Relaxed structures from a DFT study of Ti(OiPr)4 adsorbed on hydroxylated monoclinic HfO2(-111), with 2.3 terminal OH, 2.3 bridging OH and 2.3 H2O per nm²

They can include metastable forms and reference structures, such as a clean host or a free molecule. Learned potentials proposed many of the starting structures, and made any amorphous part.

A slab (C12H60Hf48O116Ti), relaxed in r2SCAN+rVV10 with the first 72 atoms held:
237
Lattice="14.5298 0 0 -5.9445 12.018 0 0 0 35" pbc="T T F"
H 2.18 3.369 5
H 9.445 3.369 5
H -0.793 9.378 5
H 6.472 9.378 5
H 0.205 6.006 5.15
H 7.47 6.006 5.15
H -2.767 12.015 5.15
H 4.498 12.015 5.15
O 3.929 0.6 5.249
O 11.194 0.6 5.249
H 3.527 1.527 5.204
H 10.792 1.527 5.204
O 0.957 6.609 5.249
O 8.222 6.609 5.249
H 0.555 7.536 5.204
H 7.819 7.536 5.204
O 2.861 2.971 5.549
O 10.126 2.971 5.549
O -0.111 8.98 5.549
O 7.154 8.98 5.549
H 4.6 4.389 5.776
H 11.865 4.389 5.776
H 1.628 10.398 5.776
H 8.893 10.398 5.776
O -1.87 4.726 6.223
O 5.395 4.726 6.223
O -4.842 10.735 6.223
O 2.423 10.735 6.223
O 6.437 1.038 6.784
O 13.701 1.038 6.784
O 3.464 7.047 6.784
O 10.729 7.047 6.784
O 0.894 4.283 6.934
O 8.159 4.283 6.934
O -2.079 10.292 6.934
O 5.186 10.292 6.934
Hf -0.883 3.156 7.337
Hf 6.381 3.156 7.337
Hf -3.856 9.165 7.337
Hf 3.409 9.165 7.337
Hf 4.547 0.285 7.419
Hf 11.812 0.285 7.419
Hf 1.575 6.294 7.419
Hf 8.84 6.294 7.419
O 4.473 2.422 7.485
O 11.738 2.422 7.485
O 1.501 8.431 7.485
O 8.766 8.431 7.485
O 2.497 0.797 7.561
O 9.762 0.797 7.561
Hf 2.481 2.946 7.597
Hf 9.746 2.946 7.597
O -0.475 6.806 7.561
O 6.79 6.806 7.561
Hf -0.491 8.954 7.597
Hf 6.773 8.954 7.597
Hf 0.632 0.088 7.899
Hf 7.897 0.088 7.899
Hf -2.34 6.097 7.899
Hf 4.925 6.097 7.899
O 3.103 4.87 8.197
O 10.367 4.87 8.197
O 0.13 10.88 8.197
O 7.395 10.88 8.197
O 0.626 2.219 8.479
O 7.891 2.219 8.479
O -2.346 8.228 8.479
O 4.919 8.228 8.479
O -1.35 4.4 8.805
O 5.915 4.4 8.805
O -4.323 10.409 8.805
O 2.942 10.409 8.805
O 1.699 6.578 9.442
O 4.676 0.57 9.45
O 11.953 0.571 9.474
O 8.969 6.582 9.458
O 2.818 2.796 9.829
O 10.097 2.796 9.849
O -0.161 8.813 9.83
O 7.122 8.819 9.848
O 0.319 0.141 10.035
O 7.594 0.153 10.018
O -2.653 6.159 10.017
O 4.617 6.165 10.026
Hf 2.752 4.96 10.344
Hf 10.019 4.963 10.352
Hf -0.227 10.981 10.352
Hf 7.041 10.978 10.38
Hf 0.938 2.115 10.636
Hf 8.199 2.117 10.607
O 0.862 4.232 10.571
O 8.131 4.242 10.58
Hf -2.047 8.123 10.607
O 5.149 10.248 10.559
O -2.114 10.253 10.588
Hf 5.232 8.139 10.651
O 6.206 2.584 10.806
Hf -1.12 4.709 10.809
Hf 6.131 4.715 10.802
O -4.046 8.588 10.819
Hf -4.111 10.713 10.805
Hf 3.17 10.718 10.812
O -1.056 2.567 10.859
O 3.238 8.582 10.857
Hf 4.325 1.856 11.023
Hf 1.339 7.863 11.006
Hf 8.603 7.855 11.042
Hf 11.592 1.834 11.061
O 2.453 0.655 11.365
O 9.71 0.661 11.384
O -0.538 6.677 11.369
O 6.739 6.68 11.374
O 4.246 4.012 11.55
O 11.529 4.034 11.568
O 1.276 10.042 11.553
O 8.527 10.023 11.627
O 5.385 0.249 11.93
O 2.343 6.229 11.903
O 9.643 6.231 11.938
O 12.601 0.165 12.009
O 1.183 2.436 12.643
O 8.401 2.42 12.618
O -1.84 8.435 12.614
O 5.541 8.526 12.664
O 6.456 4.575 12.93
O -3.778 10.593 12.932
O -0.77 4.619 12.962
O 3.471 10.603 12.954
O 0.983 7.971 13.13
O 3.978 1.944 13.167
O 11.227 1.977 13.183
O 8.265 7.949 13.217
Hf 2.153 0.703 13.481
Hf 9.417 0.721 13.491
Hf 6.433 6.721 13.498
Hf -0.824 6.755 13.495
O 4.535 6.012 13.615
Hf 4.574 3.87 13.774
Hf 11.866 3.88 13.768
O -2.693 6.033 13.782
Hf 1.589 9.883 13.756
Hf 8.916 9.86 13.818
O -5.69 11.991 13.771
O 7.547 0.005 13.886
O 2.598 4.419 13.934
O 9.866 4.381 13.947
Hf 2.533 6.566 13.904
O -0.398 10.415 13.851
Hf 5.49 0.531 13.962
Hf 9.791 6.512 13.958
Hf 12.812 0.567 14.06
Hf 7.943 3.656 14.095
Hf -2.276 9.687 14.09
Hf 0.719 3.689 14.166
Hf 4.937 9.67 14.239
O -1.097 2.533 14.415
O 3.152 8.562 14.441
O 6.161 2.528 14.486
O -4.079 8.531 14.476
O 6.981 10.296 14.474
O 4.97 11.834 14.503
O 7.898 5.764 14.628
O 0.657 5.882 14.631
O -2.331 11.789 14.623
O 1.748 2.004 15.069
O 5.748 7.811 15.145
O 8.945 2.08 15.2
O -1.295 8.12 15.186
H 9.744 2.435 15.62
H -0.476 8.493 15.58
O 11.581 3.933 15.842
O 4.352 4.069 15.85
O 1.044 9.669 15.793
H 6.322 8.007 15.919
H 1.659 1.672 15.965
H 4.057 7.007 15.957
O 9.059 10.203 15.973
H 10.935 5.311 16.144
H 3.773 5.471 16.118
O 10.502 6.236 16.113
O 3.313 6.377 16.051
H -3.285 6.858 16.15
O 6.084 0.137 16.16
H 6.882 0.679 16.24
H 0.469 11.206 16.18
O 13.209 0.265 16.259
H 1.694 9.213 16.336
H 9.545 9.449 16.326
H 3.245 10.588 16.296
H -0.479 2.095 16.389
H 5.018 3.628 16.383
H 12.29 3.589 16.391
O 1.155 4.124 16.443
H 1.102 5.095 16.359
O 5.214 10.079 16.399
H 2.11 3.927 16.465
H 8.191 6.725 16.698
Ti 7.143 10.32 16.714
H 10.421 0.566 16.945
H 1.219 0.246 16.984
C 13.834 1.281 17.077
O 7.346 8.521 17.129
C 4.023 10.498 17.071
H 5.886 6.319 17.458
H 3.412 8.472 17.538
C 7.833 7.263 17.579
C 0.625 0.829 17.692
H 11.935 2.115 17.718
C 4.162 11.867 17.701
H 1.185 1.711 18.019
H 9.142 0.165 18.108
C 12.897 1.827 18.143
C 3.603 9.417 18.051
C 6.687 6.465 18.185
H 9.759 8.077 18.15
H 7.044 5.481 18.499
C 8.991 7.41 18.549
O 7.142 10.788 18.473
H 4.898 11.858 18.501
H 0.467 0.195 18.559
H -1.173 2.711 18.596
H 2.701 9.712 18.593
H 9.457 6.436 18.702
H 4.403 9.244 18.773
H 12.716 1.092 18.924
H 6.274 6.976 19.058
H 8.661 7.795 19.514
H 7.012 9.108 19.616
H 9.371 10.06 19.636
C 7.209 10.18 19.747
C 8.599 10.369 20.34
H 5.147 10.603 20.302
H 8.763 11.417 20.598
C 6.156 10.764 20.679
H 6.311 11.838 20.806
H 8.704 9.776 21.25
H 6.232 10.292 21.66

A slab (C12H60Hf48O116Ti), relaxed in r2SCAN+rVV10 with the first 72 atoms held:
237
Lattice="14.5298 0 0 -5.9445 12.018 0 0 0 35" pbc="T T F"
H 2.18 3.369 5
H 9.445 3.369 5
H -0.793 9.378 5
H 6.472 9.378 5
H 0.205 6.006 5.15
H 7.47 6.006 5.15
H -2.767 12.015 5.15
H 4.498 12.015 5.15
O 3.929 0.6 5.249
O 11.194 0.6 5.249
H 3.527 1.527 5.204
H 10.792 1.527 5.204
O 0.957 6.609 5.249
O 8.222 6.609 5.249
H 0.555 7.536 5.204
H 7.819 7.536 5.204
O 2.861 2.971 5.549
O 10.126 2.971 5.549
O -0.111 8.98 5.549
O 7.154 8.98 5.549
H 4.6 4.389 5.776
H 11.865 4.389 5.776
H 1.628 10.398 5.776
H 8.893 10.398 5.776
O -1.87 4.726 6.223
O 5.395 4.726 6.223
O -4.842 10.735 6.223
O 2.423 10.735 6.223
O 6.437 1.038 6.784
O 13.701 1.038 6.784
O 3.464 7.047 6.784
O 10.729 7.047 6.784
O 0.894 4.283 6.934
O 8.159 4.283 6.934
O -2.079 10.292 6.934
O 5.186 10.292 6.934
Hf -0.883 3.156 7.337
Hf 6.381 3.156 7.337
Hf -3.856 9.165 7.337
Hf 3.409 9.165 7.337
Hf 4.547 0.285 7.419
Hf 11.812 0.285 7.419
Hf 1.575 6.294 7.419
Hf 8.84 6.294 7.419
O 4.473 2.422 7.485
O 11.738 2.422 7.485
O 1.501 8.431 7.485
O 8.766 8.431 7.485
O 2.497 0.797 7.561
O 9.762 0.797 7.561
Hf 2.481 2.946 7.597
Hf 9.746 2.946 7.597
O -0.475 6.806 7.561
O 6.79 6.806 7.561
Hf -0.491 8.954 7.597
Hf 6.773 8.954 7.597
Hf 0.632 0.088 7.899
Hf 7.897 0.088 7.899
Hf -2.34 6.097 7.899
Hf 4.925 6.097 7.899
O 3.103 4.87 8.197
O 10.367 4.87 8.197
O 0.13 10.88 8.197
O 7.395 10.88 8.197
O 0.626 2.219 8.479
O 7.891 2.219 8.479
O -2.346 8.228 8.479
O 4.919 8.228 8.479
O -1.35 4.4 8.805
O 5.915 4.4 8.805
O -4.323 10.409 8.805
O 2.942 10.409 8.805
O 4.673 0.57 9.45
O 1.697 6.575 9.443
O 11.951 0.569 9.475
O 8.971 6.583 9.459
O 2.816 2.795 9.831
O 10.097 2.794 9.85
O -0.16 8.815 9.828
O 7.123 8.819 9.85
O 0.321 0.141 10.034
O 7.593 0.153 10.017
O -2.654 6.16 10.018
O 4.617 6.164 10.026
Hf 2.75 4.961 10.344
Hf 10.018 4.962 10.352
Hf -0.226 10.979 10.351
Hf 7.041 10.977 10.381
Hf 0.935 2.112 10.635
Hf 8.199 2.116 10.607
O 0.863 4.232 10.581
O 8.13 4.241 10.572
Hf -2.048 8.125 10.607
O 5.151 10.246 10.567
O -2.115 10.255 10.586
Hf 5.233 8.138 10.651
O -1.061 2.568 10.848
O 6.205 2.584 10.81
Hf -1.123 4.709 10.807
Hf 6.135 4.716 10.8
O -4.046 8.588 10.826
O 3.237 8.582 10.849
Hf -4.11 10.716 10.81
Hf 3.169 10.716 10.812
Hf 4.321 1.853 11.021
Hf 1.341 7.865 11.005
Hf 8.603 7.854 11.046
Hf 11.592 1.834 11.064
O 2.452 0.656 11.378
O 9.708 0.657 11.384
O -0.538 6.68 11.366
O 6.739 6.68 11.374
O 4.246 4.013 11.551
O 11.528 4.032 11.567
O 1.276 10.042 11.552
O 8.528 10.027 11.631
O 5.384 0.25 11.926
O 2.357 6.235 11.906
O 9.634 6.222 11.942
O 12.607 0.168 12.01
O 1.146 2.415 12.64
O 8.411 2.427 12.615
O -1.835 8.446 12.611
O 5.525 8.507 12.668
O 6.463 4.578 12.925
O -3.782 10.6 12.94
O -0.773 4.626 12.959
O 3.469 10.591 12.956
O 0.984 7.974 13.124
O 3.973 1.947 13.166
O 11.218 1.975 13.185
O 8.267 7.948 13.22
Hf 2.14 0.722 13.502
Hf 9.417 0.717 13.489
Hf 6.439 6.719 13.503
Hf -0.829 6.764 13.489
O 4.543 5.994 13.657
Hf 4.576 3.867 13.756
Hf 11.871 3.876 13.77
O -2.695 6.039 13.752
Hf 1.589 9.878 13.759
Hf 8.915 9.861 13.827
O -5.68 12.002 13.812
O 7.546 0.003 13.876
O 2.583 4.414 13.925
Hf 2.534 6.563 13.909
O -0.398 10.418 13.852
Hf 5.494 0.531 13.955
O 9.878 4.377 13.978
Hf 9.799 6.512 13.962
Hf 12.806 0.555 14.065
Hf 7.949 3.657 14.094
Hf -2.278 9.697 14.088
Hf 0.705 3.692 14.152
Hf 4.935 9.661 14.245
O -1.093 2.512 14.385
O 6.971 10.293 14.449
O 6.167 2.535 14.474
O -4.074 8.533 14.473
O 3.147 8.547 14.458
O 4.959 11.83 14.508
O 7.902 5.761 14.629
O 0.661 5.899 14.626
O -2.323 11.803 14.621
O 1.788 2.062 15.123
O 5.759 7.807 15.149
O 8.928 2.067 15.202
O -1.3 8.123 15.184
H 2.594 2.385 15.557
H 9.723 2.403 15.642
H -0.482 8.496 15.579
O 4.221 3.862 15.831
O 11.676 3.993 15.842
O 1.038 9.674 15.795
H 6.317 7.999 15.936
H 4.066 6.862 16.009
O 9.022 10.156 15.981
H 3.666 5.345 16.121
H 11.003 5.34 16.137
O 3.284 6.279 16.068
O 10.541 6.256 16.106
H -3.264 6.899 16.136
O 6.098 0.154 16.154
H 6.904 0.687 16.221
H 0.472 11.22 16.18
O 13.203 0.237 16.256
H 4.934 3.461 16.337
H 0.771 5.125 16.297
H 1.687 9.219 16.339
H 9.519 9.413 16.339
H 3.236 10.591 16.284
H -0.449 2.05 16.36
H 12.415 3.685 16.375
O 0.578 4.173 16.434
O 5.202 10.074 16.398
H 8.287 6.801 16.665
Ti 7.123 10.316 16.736
H 1.299 0.383 16.881
H 10.412 0.558 16.956
H 1.279 3.781 16.966
C 13.858 1.254 17.061
C 4.008 10.492 17.064
O 7.305 8.51 17.166
H 6.018 6.194 17.38
H 3.386 8.465 17.498
C 7.884 7.276 17.563
C 0.649 0.788 17.651
H 11.967 2.108 17.692
C 4.145 11.856 17.705
C 3.579 9.4 18.028
H 9.123 0.154 18.106
H 1.153 1.65 18.102
C 12.925 1.814 18.123
C 6.798 6.37 18.124
H 9.752 8.19 18.184
H 0.503 0.045 18.43
H 7.224 5.404 18.406
O 7.098 10.778 18.491
H 4.876 11.843 18.51
H -1.144 2.701 18.569
C 9.022 7.465 18.551
H 2.677 9.69 18.573
H 9.545 6.517 18.682
H 4.377 9.21 18.749
H 12.739 1.088 18.913
H 6.338 6.818 19.008
H 8.657 7.801 19.522
H 6.984 9.1 19.639
H 9.323 10.079 19.704
C 7.157 10.178 19.769
H 5.078 10.558 20.292
C 8.533 10.401 20.382
H 8.678 11.46 20.606
C 6.077 10.746 20.68
H 6.206 11.824 20.797
H 8.625 9.838 21.313
H 6.152 10.286 21.668

A slab (H32Hf48O112), relaxed in r2SCAN+rVV10 with the first 72 atoms held:
192
Lattice="14.5298 0 0 -5.9445 12.018 0 0 0 28" pbc="T T F"
H 2.18 3.369 5
H 9.445 3.369 5
H -0.793 9.378 5
H 6.472 9.378 5
O 3.929 0.6 5.249
O 11.194 0.6 5.249
H 3.527 1.527 5.204
H 10.792 1.527 5.204
H 0.205 6.006 5.15
H 7.47 6.006 5.15
O 0.957 6.609 5.249
O 8.222 6.609 5.249
H 0.555 7.536 5.204
H 7.819 7.536 5.204
H -2.767 12.015 5.15
H 4.498 12.015 5.15
O 2.861 2.971 5.549
O 10.126 2.971 5.549
O -0.111 8.98 5.549
O 7.154 8.98 5.549
H 4.6 4.389 5.776
H 11.865 4.389 5.776
H 1.628 10.398 5.776
H 8.893 10.398 5.776
O -1.87 4.726 6.223
O 5.395 4.726 6.223
O -4.842 10.735 6.223
O 2.423 10.735 6.223
O 6.437 1.038 6.784
O 13.701 1.038 6.784
O 3.464 7.047 6.784
O 10.729 7.047 6.784
O 0.894 4.283 6.934
O 8.159 4.283 6.934
O -2.079 10.292 6.934
O 5.186 10.292 6.934
Hf -0.883 3.156 7.337
Hf 6.381 3.156 7.337
Hf -3.856 9.165 7.337
Hf 3.409 9.165 7.337
Hf 4.547 0.285 7.419
Hf 11.812 0.285 7.419
Hf 1.575 6.294 7.419
Hf 8.84 6.294 7.419
O 4.473 2.422 7.485
O 11.738 2.422 7.485
O 1.501 8.431 7.485
O 8.766 8.431 7.485
O 2.497 0.797 7.561
O 9.762 0.797 7.561
Hf 2.481 2.946 7.597
Hf 9.746 2.946 7.597
O -0.475 6.806 7.561
O 6.79 6.806 7.561
Hf -0.491 8.954 7.597
Hf 6.773 8.954 7.597
Hf 0.632 0.088 7.899
Hf 7.897 0.088 7.899
Hf -2.34 6.097 7.899
Hf 4.925 6.097 7.899
O 3.103 4.87 8.197
O 10.367 4.87 8.197
O 0.13 10.88 8.197
O 7.395 10.88 8.197
O 0.626 2.219 8.479
O 7.891 2.219 8.479
O -2.346 8.228 8.479
O 4.919 8.228 8.479
O -1.35 4.4 8.805
O 5.915 4.4 8.805
O -4.323 10.409 8.805
O 2.942 10.409 8.805
O 4.667 0.564 9.458
O 11.925 0.556 9.455
O 1.687 6.566 9.458
O 8.957 6.574 9.458
O 2.813 2.796 9.847
O 10.075 2.8 9.834
O -0.155 8.808 9.838
O 7.11 8.802 9.832
O 0.323 0.147 10.023
O 7.588 0.15 10.019
O -2.648 6.158 10.02
O 4.615 6.156 10.02
Hf 7.05 10.957 10.337
Hf 2.745 4.962 10.358
Hf 10.009 4.97 10.357
Hf -0.227 10.973 10.358
Hf 0.93 2.11 10.646
Hf 8.186 2.11 10.619
O 0.869 4.23 10.633
O 8.126 4.235 10.602
Hf -2.043 8.12 10.613
Hf 5.224 8.117 10.619
O -2.112 10.248 10.603
O 5.167 10.246 10.618
O -1.073 2.58 10.8
O 6.193 2.578 10.82
Hf -1.131 4.704 10.815
Hf 6.131 4.709 10.81
O -4.039 8.584 10.82
O 3.228 8.591 10.806
Hf -4.112 10.713 10.817
Hf 3.163 10.719 10.808
Hf 4.309 1.839 11.042
Hf 11.569 1.867 11.012
Hf 1.347 7.865 11.032
Hf 8.609 7.857 11.045
O 2.439 0.654 11.402
O 9.706 0.659 11.39
O -0.529 6.664 11.392
O 6.726 6.671 11.398
O 4.242 4.021 11.578
O 11.514 4.026 11.561
O 1.284 10.04 11.565
O 8.529 10.027 11.571
O 5.375 0.234 11.938
O 12.669 0.259 11.911
O 9.659 6.235 11.938
O 2.418 6.259 11.931
O 8.393 2.405 12.632
O -1.828 8.432 12.616
O 5.392 8.4 12.635
O 1.065 2.346 12.674
O 6.433 4.591 12.942
O -0.813 4.578 12.972
O -3.834 10.603 12.958
O 3.482 10.608 12.958
O 11.209 1.942 13.147
O 3.954 1.93 13.186
O 8.252 7.932 13.175
O 0.996 7.969 13.163
Hf 2.114 0.702 13.549
Hf 9.414 0.719 13.524
Hf -0.84 6.737 13.509
Hf 6.428 6.729 13.541
Hf 11.846 3.847 13.8
Hf 4.561 3.855 13.785
O -2.699 6.011 13.816
Hf 1.604 9.876 13.801
O 7.545 0.01 13.854
Hf 12.767 0.504 13.87
O 2.554 4.385 13.889
O 9.854 4.376 13.936
O 4.566 5.995 13.904
Hf 8.846 9.838 13.861
O -0.381 10.398 13.908
O 6.861 10.396 13.866
Hf 5.487 0.516 13.97
Hf 2.519 6.537 13.951
Hf 9.788 6.521 13.972
Hf 7.936 3.665 14.097
Hf -2.3 9.677 14.086
Hf 4.977 9.656 14.11
O -5.687 11.98 14.055
Hf 0.664 3.66 14.184
O -1.137 2.457 14.452
O 6.15 2.542 14.486
O -4.045 8.519 14.461
O 3.183 8.531 14.496
O 0.641 5.85 14.61
O 7.896 5.771 14.633
O -2.329 11.777 14.624
O 4.97 11.822 14.646
O 1.79 2.052 15.177
O 8.93 2.081 15.204
O -1.299 8.108 15.191
O 5.994 8.113 15.183
H 2.613 2.432 15.538
H -0.497 8.456 15.619
H 6.831 8.487 15.571
H 9.72 2.41 15.663
O 4.1 3.75 15.844
O 8.308 9.411 15.789
O 11.54 3.894 15.855
O 1.201 9.827 15.852
O 10.423 6.23 16.145
O 6.103 0.205 16.154
H 6.865 0.796 16.238
H 3.482 5.183 16.168
H 10.853 5.313 16.189
O 3.023 6.091 16.18
H -3.369 6.853 16.224
H 0.547 11.293 16.199
H 8.968 8.938 16.303
H 4.799 3.363 16.379
H 12.27 3.546 16.377
H 3.724 6.724 16.387
H 1.894 9.433 16.389
O 0.499 4.045 16.45
H 0.88 4.93 16.569
H 1.028 3.404 16.94

The free adsorbate (C12H28O4Ti), relaxed in r2SCAN+rVV10:
45
C12H28O4Ti
Ti -0.12 0.232 -0.826
C 1.18 3.685 -0.543
C 1.594 2.618 -1.544
C 2.884 1.922 -1.14
O 0.549 1.678 -1.691
H 0.254 4.165 -0.861
H 1.013 3.229 0.435
H 1.954 4.448 -0.447
H 1.736 3.085 -2.529
H 2.773 1.471 -0.15
H 3.131 1.133 -1.85
H 3.712 2.632 -1.102
C -3.229 -1.385 -0.114
C -3.075 -0.346 -1.213
C -3.643 1.004 -0.808
O -1.711 -0.201 -1.561
H -2.802 -2.339 -0.426
H -2.711 -1.048 0.788
H -4.281 -1.539 0.131
H -3.592 -0.699 -2.116
H -3.498 1.732 -1.605
H -4.712 0.927 -0.595
H -3.134 1.364 0.09
C -0.958 0.81 3.217
C -0.079 0.097 2.204
C 1.401 0.242 2.514
O -0.351 0.628 0.92
H -0.802 0.403 4.218
H -0.718 1.875 3.231
H -2.011 0.699 2.955
H -0.337 -0.973 2.195
H 1.677 1.299 2.521
H 1.997 -0.271 1.758
H 1.635 -0.185 3.491
C 0.168 -3.346 -1.343
C 1.402 -2.469 -1.212
C 2.365 -2.981 -0.155
O 1.029 -1.149 -0.885
H 0.443 -4.355 -1.655
H -0.522 -2.927 -2.076
H -0.346 -3.408 -0.381
H 1.921 -2.433 -2.18
H 2.714 -3.985 -0.404
H 3.23 -2.322 -0.075
H 1.866 -3.018 0.817
